Relaxed point defects in Hf3N4 (C2/m)

Each is one defect in a periodic cell, named by the atoms that it adds and removes. Nearby atoms may have rearranged, and its site needn't be the most stable one. Unless it was free, the lattice is the bulk crystal's, which may come from another functional.

One interstitial H atom (HHf18N24), relaxed in r2SCAN with the lattice free:
43
Lattice="-6.4745 4.789 5.7418 -2.4023 9.583 11.003 -6.4699 14.3743 5.7407" pbc="T T T"
N -2.001 3.208 3.384
Hf -3.318 4.788 4.335
Hf -3.302 7.977 4.379
N -4.651 6.394 4.8
N -4.638 9.583 4.805
N -2.978 7.979 6.452
Hf -4.329 6.38 6.87
Hf -4.313 9.585 6.888
N -5.656 7.991 7.822
N -5.653 11.172 7.814
Hf -7.109 9.575 8.318
Hf -7.048 12.751 8.474
Hf -7.054 15.988 8.475
N -3.247 9.582 8.945
N -8.468 11.157 9.132
N -8.468 14.371 9.135
Hf -4.499 11.21 9.864
Hf -9.776 15.976 10.119
N -5.971 9.591 10.336
N -5.897 12.76 10.294
N -11.121 17.56 10.541
H -6.935 9.725 10.67
N -4.195 11.182 11.934
N -9.449 15.973 12.192
N -9.446 19.166 12.177
Hf -5.599 12.762 12.371
Hf -10.798 17.574 12.612
N -6.867 14.372 13.339
N -6.846 17.572 13.338
N -12.12 19.161 13.563
Hf -8.28 12.771 14.019
Hf -8.272 15.974 14.015
Hf -8.259 19.165 14.013
N -9.692 17.565 14.677
N -9.696 20.769 14.681
Hf -11.009 19.163 15.576
Hf -10.989 22.33 15.6
N -12.373 20.771 16.037
N -10.703 19.161 17.647
N -10.671 22.352 17.673
Hf -12.07 20.772 18.11
Hf -11.956 23.951 18.236
N -13.322 25.546 19.075
